Relaxed surfaces of TiNbS4 (P63/mmc)

Miller indices refer to the conventional cell with roughly a = 3.4 Å, c = 23.6 Å. A slab's termination, or an adsorbate's site, needn't be the most stable one. Unless it was free, the lattice is the bulk crystal's, which may come from another functional.

A (0001) slab (8 Nb, 32 S and 8 Ti atoms), relaxed in r2SCAN+rVV10 with the first 24 atoms held:
48
Lattice="3.3661 0 0 0 11.6761 0 0 0 35.4642" pbc="T T F"
S 0 1.945 13.424
S 1.683 4.864 13.423
S 0 7.783 13.424
S 1.683 10.702 13.423
Ti 0 0 14.847
Ti 1.683 2.919 14.846
Ti 0 5.838 14.847
Ti 1.683 8.757 14.846
S 1.683 0.974 16.269
S 0 3.893 16.27
S 1.683 6.812 16.269
S 0 9.731 16.27
S 0 1.951 19.195
S 1.683 4.87 19.204
S 0 7.789 19.195
S 1.683 10.708 19.204
Nb 0 0.02 20.749
Nb 1.683 2.93 20.749
Nb 0 5.858 20.749
Nb 1.683 8.768 20.749
S 0 1.951 22.303
S 1.683 4.87 22.294
S 0 7.789 22.303
S 1.683 10.708 22.294
S 1.683 0.971 7.381
S 0 3.889 7.391
S 1.683 6.809 7.381
S 0 9.727 7.391
Nb 1.683 2.904 8.941
Nb 0 5.831 8.94
Nb 1.683 8.742 8.941
Nb 0 11.669 8.94
S 1.683 0.971 10.491
S 0 3.889 10.482
S 1.683 6.809 10.491
S 0 9.727 10.482
S 1.683 0.973 25.247
S 0 3.892 25.247
S 1.683 6.811 25.247
S 0 9.73 25.247
Ti 0 -0.001 26.666
Ti 1.683 2.919 26.667
Ti 0 5.837 26.666
Ti 1.683 8.757 26.667
S 0 1.944 28.093
S 1.683 4.864 28.094
S 0 7.783 28.093
S 1.683 10.702 28.094
